Relaxed structures: P4mm BaTiO3(100) on Pm-3m BaZrO3(110)

3 cells of BaTiO3(100) on 2 of BaZrO3(110), with [001] along [001]; the film is strained by +3.9% and −0.5% in the plane and −0.7% along its normal. The learned potential PET-MAD placed the film on the substrate, for up to three pairs of terminations. DFT then relaxed up to 6 Å on each side of the interface, with the rest of the substrate held and the rest of the film rigid, and the same atoms of each slab alone.

The interface (29 Ba, 87 O, 15 Ti and 14 Zr atoms), relaxed in r2SCAN+rVV10:
145
Lattice="4.1947 0 0 0 11.8644 0 0 0 53.76" pbc="T T F"
O 2.1 4.788 7.135
O 2.1 10.72 7.135
Ba 0.002 0.053 8.13
O 0.003 2.798 8.077
Ba 0.002 5.985 8.13
O 0.003 8.73 8.077
Zr 2.099 3.191 8.202
Zr 2.099 9.123 8.202
O 2.098 1.334 9.524
O 2.098 7.266 9.524
O 2.096 4.259 9.85
O 2.096 10.191 9.85
Zr 2.097 0.036 11.133
O 0.001 5.914 11.132
Zr 2.097 5.969 11.133
O 0.001 11.846 11.132
Ba 0.001 2.973 11.179
Ba 0.001 8.905 11.179
O 2.097 1.483 12.632
O 2.097 4.449 12.632
O 2.097 7.415 12.632
O 2.097 10.381 12.632
Ba 0 0 14.115
O 0 2.966 14.115
Zr 2.097 2.966 14.115
Ba 0 5.932 14.115
O 0 8.898 14.115
Zr 2.097 8.898 14.115
O 2.097 1.483 15.598
O 2.097 4.449 15.598
O 2.097 7.415 15.598
O 2.097 10.381 15.598
O 0 0 17.081
Zr 2.097 0 17.081
Ba 0 2.966 17.081
O 0 5.932 17.081
Zr 2.097 5.932 17.081
Ba 0 8.898 17.081
O 2.097 1.483 18.564
O 2.097 4.449 18.564
O 2.097 7.415 18.564
O 2.097 10.381 18.564
Ba 0 0 20.047
O 0 2.966 20.047
Zr 2.097 2.966 20.047
Ba 0 5.932 20.047
O 0 8.898 20.047
Zr 2.097 8.898 20.047
O 2.097 1.483 21.53
O 2.097 4.449 21.53
O 2.097 7.415 21.53
O 2.097 10.381 21.53
Ba 4.189 8.933 22.946
Zr 2.097 0.034 23.042
Ba 0 2.956 23.034
Zr 2.101 5.919 22.989
O 0.003 5.953 22.977
O 4.193 11.852 23.019
O 2.09 4.411 24.426
O 2.087 10.234 24.387
O 2.093 1.485 24.521
O 2.11 7.208 24.647
O 0.002 8.71 25.831
Zr 2.078 8.889 25.836
O 4.188 3.062 25.854
Ba 0.028 5.898 25.931
Zr 2.098 3.052 25.971
Ba 0.027 0.073 26.303
O 2.147 10.365 27.222
O 2.066 1.497 27.301
O 2.087 4.731 27.408
O 2.123 7.75 28.299
Ti 2.329 5.948 28.795
O 4.12 5.848 28.86
Ti 2.408 9.674 28.91
Ti 2.355 1.429 29.105
O 4.143 1.694 29.141
O 4.159 9.648 29.062
O 2.226 11.571 29.445
O 2.117 5.692 30.712
Ba 0.101 3.772 30.839
Ba 0.156 7.666 30.867
O 2.083 1.996 30.96
O 2.14 9.464 30.965
Ba 0.168 11.546 31.011
O 4.123 5.701 32.849
O 2.156 11.665 32.845
Ti 2.316 1.731 32.874
O 4.125 1.783 32.887
O 2.104 3.797 32.893
Ti 2.311 5.668 32.905
O 2.113 7.641 32.9
Ti 2.322 9.568 32.867
O 4.142 9.603 32.918
O 2.12 1.764 34.849
Ba 0.139 3.699 34.847
O 2.12 5.719 34.849
Ba 0.139 7.654 34.847
O 2.12 9.674 34.849
Ba 0.139 11.608 34.847
Ti 2.314 1.679 36.821
O 4.132 1.761 36.823
O 2.122 3.758 36.823
Ti 2.314 5.633 36.821
O 4.132 5.716 36.823
O 2.122 7.713 36.823
Ti 2.314 9.588 36.821
O 4.132 9.671 36.823
O 2.122 11.668 36.823
O 2.12 1.764 38.798
Ba 0.139 3.699 38.796
O 2.12 5.719 38.798
Ba 0.139 7.654 38.796
O 2.12 9.674 38.798
Ba 0.139 11.608 38.796
Ti 2.314 1.679 40.769
O 4.132 1.761 40.771
O 2.122 3.758 40.772
Ti 2.314 5.633 40.769
O 4.132 5.716 40.771
O 2.122 7.713 40.772
Ti 2.314 9.588 40.769
O 4.132 9.671 40.771
O 2.122 11.668 40.772
O 2.114 1.76 42.726
Ba 0.144 3.706 42.717
O 2.114 5.715 42.726
Ba 0.144 7.661 42.717
O 2.114 9.67 42.726
Ba 0.144 11.616 42.717
Ti 2.306 1.73 44.749
O 4.158 1.743 44.748
O 2.131 3.731 44.721
Ti 2.306 5.684 44.749
O 4.158 5.698 44.748
O 2.131 7.686 44.721
Ti 2.306 9.639 44.749
O 4.158 9.652 44.748
O 2.131 11.64 44.721
O 2.088 1.754 46.627
Ba 0.176 3.716 46.574
O 2.088 5.709 46.627
Ba 0.176 7.67 46.574
O 2.088 9.664 46.627
Ba 0.176 11.625 46.574

The strained slab of P4mm BaTiO3(100) alone (15 Ba, 45 O and 15 Ti atoms), relaxed in r2SCAN+rVV10:
75
Lattice="4.1947 0 0 0 11.8644 0 0 0 32" pbc="T T F"
O 2.071 3.783 7.145
O 2.071 7.738 7.145
O 2.071 11.693 7.145
O 4.061 1.766 7.214
O 4.061 5.721 7.214
O 4.061 9.675 7.214
Ti 2.305 1.697 7.291
Ti 2.305 5.652 7.291
Ti 2.305 9.607 7.291
O 2.114 1.766 9.148
Ba 0.125 3.713 9.056
O 2.114 5.721 9.148
Ba 0.125 7.668 9.056
O 2.114 9.675 9.148
Ba 0.125 11.623 9.056
Ti 2.322 1.701 11.141
O 4.125 1.745 11.126
O 2.117 3.748 11.122
Ti 2.322 5.656 11.141
O 4.125 5.7 11.126
O 2.117 7.703 11.122
Ti 2.322 9.611 11.141
O 4.125 9.655 11.126
O 2.117 11.658 11.122
O 2.122 1.767 13.088
Ba 0.141 3.702 13.086
O 2.122 5.722 13.088
Ba 0.141 7.657 13.086
O 2.122 9.677 13.088
Ba 0.141 11.612 13.086
Ti 2.317 1.682 15.059
O 4.134 1.764 15.061
O 2.124 3.761 15.062
Ti 2.317 5.637 15.059
O 4.134 5.719 15.061
O 2.124 7.716 15.062
Ti 2.317 9.591 15.059
O 4.134 9.674 15.061
O 2.124 11.671 15.062
O 2.122 1.767 17.036
Ba 0.141 3.702 17.034
O 2.122 5.722 17.036
Ba 0.141 7.657 17.034
O 2.122 9.677 17.036
Ba 0.141 11.612 17.034
Ti 2.317 1.682 19.008
O 4.134 1.764 19.01
O 2.124 3.761 19.01
Ti 2.317 5.637 19.008
O 4.134 5.719 19.01
O 2.124 7.716 19.01
Ti 2.317 9.591 19.008
O 4.134 9.674 19.01
O 2.124 11.671 19.01
O 2.116 1.764 20.965
Ba 0.146 3.71 20.955
O 2.116 5.718 20.965
Ba 0.146 7.664 20.955
O 2.116 9.673 20.965
Ba 0.146 11.619 20.955
Ti 2.308 1.733 22.988
O 4.16 1.746 22.987
O 2.133 3.734 22.96
Ti 2.308 5.688 22.988
O 4.16 5.701 22.987
O 2.133 7.689 22.96
Ti 2.308 9.643 22.988
O 4.16 9.656 22.987
O 2.133 11.643 22.96
Ba 0.178 3.719 24.813
Ba 0.178 7.674 24.813
Ba 0.178 11.628 24.813
O 2.09 1.757 24.865
O 2.09 5.712 24.865
O 2.09 9.667 24.865

The interface (29 Ba, 87 O, 15 Ti and 14 Zr atoms), relaxed in r2SCAN+rVV10:
145
Lattice="4.1947 0 0 0 11.8644 0 0 0 53.76" pbc="T T F"
O 2.1 4.788 6.778
O 2.1 10.72 6.778
O 0.003 2.798 7.719
O 0.003 8.73 7.719
Ba 0.002 0.053 7.772
Zr 2.099 3.191 7.844
Ba 0.002 5.985 7.772
Zr 2.099 9.123 7.844
O 2.098 1.334 9.166
O 2.098 7.266 9.166
O 2.096 4.259 9.492
O 2.096 10.191 9.492
Zr 2.097 0.036 10.776
Ba 0.001 2.973 10.822
O 0.001 5.914 10.774
Zr 2.097 5.969 10.776
Ba 0.001 8.905 10.822
O 0.001 11.846 10.774
O 2.097 1.483 12.274
O 2.097 4.449 12.274
O 2.097 7.415 12.274
O 2.097 10.381 12.274
Ba 0 0 13.757
O 0 2.966 13.757
Zr 2.097 2.966 13.757
Ba 0 5.932 13.757
O 0 8.898 13.757
Zr 2.097 8.898 13.757
O 2.097 1.483 15.24
O 2.097 4.449 15.24
O 2.097 7.415 15.24
O 2.097 10.381 15.24
O 0 0 16.723
Zr 2.097 0 16.723
Ba 0 2.966 16.723
O 0 5.932 16.723
Zr 2.097 5.932 16.723
Ba 0 8.898 16.723
O 2.097 1.483 18.206
O 2.097 4.449 18.206
O 2.097 7.415 18.206
O 2.097 10.381 18.206
Ba 0 0 19.689
O 0 2.966 19.689
Zr 2.097 2.966 19.689
Ba 0 5.932 19.689
O 0 8.898 19.689
Zr 2.097 8.898 19.689
O 2.097 1.483 21.172
O 2.097 4.449 21.172
O 2.097 7.415 21.172
O 2.097 10.381 21.172
Ba 0.001 3.014 22.537
O 0 5.952 22.582
Ba 0 8.86 22.594
Zr 2.098 0.013 22.654
Zr 2.098 5.972 22.718
O 0.001 11.852 22.652
O 2.098 4.192 23.852
O 2.096 10.143 23.919
O 2.1 1.218 24.343
O 2.097 7.198 24.373
Zr 2.099 3.087 25.428
Zr 2.097 9.058 25.534
O 0.003 2.792 25.56
Ba 0.004 0.022 25.73
O 0 8.718 25.739
Ba 0.007 5.931 26.283
O 2.103 4.565 26.719
O 2.1 10.644 26.693
O 4.167 5.944 29.077
O 4.151 1.782 29.19
Ba 2.176 3.841 29.271
Ba 2.183 7.883 29.318
O 4.157 9.771 29.308
Ba 2.172 11.669 29.276
Ti 0.149 1.833 31.076
O 1.988 1.855 31.117
O 4.178 3.878 31.057
Ti 0.15 5.834 31.083
O 1.994 5.851 31.07
O 4.16 7.792 31.157
Ti 0.139 9.779 31.154
O 2.006 9.762 31.176
O 4.174 11.755 31.184
O 4.154 1.906 33.118
Ba 2.174 3.825 33.116
O 4.168 5.819 33.087
Ba 2.173 11.755 33.148
Ba 2.175 7.781 33.151
O 4.142 9.782 33.154
Ti 0.155 1.801 35.084
O 1.973 1.883 35.086
O 4.157 3.881 35.086
Ti 0.155 5.756 35.084
O 1.973 5.838 35.086
O 4.157 7.835 35.086
Ti 0.155 9.711 35.084
O 1.973 9.793 35.086
O 4.157 11.79 35.086
O 4.155 1.887 37.061
Ba 2.175 3.821 37.059
O 4.155 5.841 37.061
Ba 2.175 7.776 37.059
O 4.155 9.796 37.061
Ba 2.175 11.731 37.059
Ti 0.155 1.801 39.032
O 1.973 1.883 39.035
O 4.157 3.881 39.035
Ti 0.155 5.756 39.032
O 1.973 5.838 39.035
O 4.157 7.835 39.035
Ti 0.155 9.711 39.032
O 1.973 9.793 39.035
O 4.157 11.79 39.035
O 4.155 1.887 41.01
Ba 2.175 3.821 41.008
O 4.155 5.841 41.01
Ba 2.175 7.776 41.008
O 4.155 9.796 41.01
Ba 2.175 11.731 41.008
Ti 0.16 1.805 42.955
O 1.961 1.867 42.971
O 4.148 3.879 42.974
Ti 0.16 5.76 42.955
O 1.961 5.821 42.971
O 4.148 7.834 42.974
Ti 0.16 9.715 42.955
O 1.961 9.776 42.971
O 4.148 11.789 42.974
O 4.147 1.887 44.944
O 4.147 5.841 44.944
O 4.147 9.796 44.944
Ba 2.165 3.825 45.037
Ba 2.165 7.779 45.037
Ba 2.165 11.734 45.037
Ti 0.147 1.808 46.806
Ti 0.147 5.763 46.806
Ti 0.147 9.718 46.806
O 1.903 1.885 46.887
O 1.903 5.84 46.887
O 1.903 9.795 46.887
O 4.107 3.908 46.962
O 4.107 7.863 46.962
O 4.107 11.818 46.962

The strained slab of P4mm BaTiO3(100) alone (15 Ba, 45 O and 15 Ti atoms), relaxed in r2SCAN+rVV10:
75
Lattice="4.1947 0 0 0 11.8644 0 0 0 32" pbc="T T F"
O 4.141 1.88 7.127
O 4.141 5.834 7.127
O 4.141 9.789 7.127
Ba 2.202 3.842 7.186
Ba 2.202 7.797 7.186
Ba 2.202 11.752 7.186
Ti 0.147 1.858 9.007
O 2.002 1.87 9.013
O 4.171 3.856 9.037
Ti 0.148 5.813 9.007
O 2.002 5.825 9.013
O 4.171 7.811 9.037
Ti 0.148 9.768 9.007
O 2.002 9.78 9.013
O 4.171 11.766 9.037
O 4.157 1.885 11.027
Ba 2.175 3.835 11.047
O 4.157 5.84 11.027
Ba 2.175 7.789 11.047
O 4.157 9.795 11.027
Ba 2.175 11.744 11.046
Ti 0.157 1.805 12.988
O 1.974 1.888 12.99
O 4.159 3.885 12.991
Ti 0.157 5.76 12.988
O 1.974 5.842 12.99
O 4.159 7.839 12.991
Ti 0.157 9.715 12.988
O 1.974 9.797 12.99
O 4.159 11.794 12.991
O 4.157 1.891 14.966
Ba 2.176 3.825 14.963
O 4.157 5.845 14.966
Ba 2.176 7.78 14.963
O 4.157 9.8 14.966
Ba 2.176 11.735 14.963
Ti 0.157 1.805 16.937
O 1.974 1.888 16.939
O 4.159 3.885 16.939
Ti 0.157 5.76 16.937
O 1.974 5.842 16.939
O 4.159 7.839 16.939
Ti 0.157 9.715 16.937
O 1.974 9.797 16.939
O 4.159 11.794 16.939
O 4.157 1.891 18.914
Ba 2.176 3.825 18.912
O 4.157 5.845 18.914
Ba 2.176 7.78 18.912
O 4.157 9.8 18.914
Ba 2.176 11.735 18.912
Ti 0.161 1.809 20.86
O 1.962 1.871 20.875
O 4.149 3.883 20.879
Ti 0.161 5.764 20.86
O 1.962 5.825 20.875
O 4.149 7.838 20.879
Ti 0.161 9.719 20.86
O 1.962 9.78 20.875
O 4.149 11.793 20.879
O 4.149 1.891 22.849
O 4.149 5.845 22.849
O 4.149 9.8 22.849
Ba 2.167 3.829 22.941
Ba 2.167 7.784 22.941
Ba 2.167 11.738 22.941
Ti 0.148 1.812 24.711
Ti 0.148 5.767 24.711
Ti 0.148 9.722 24.711
O 1.904 1.889 24.791
O 1.904 5.844 24.791
O 1.904 9.799 24.791
O 4.108 3.912 24.867
O 4.108 7.867 24.867
O 4.108 11.822 24.867
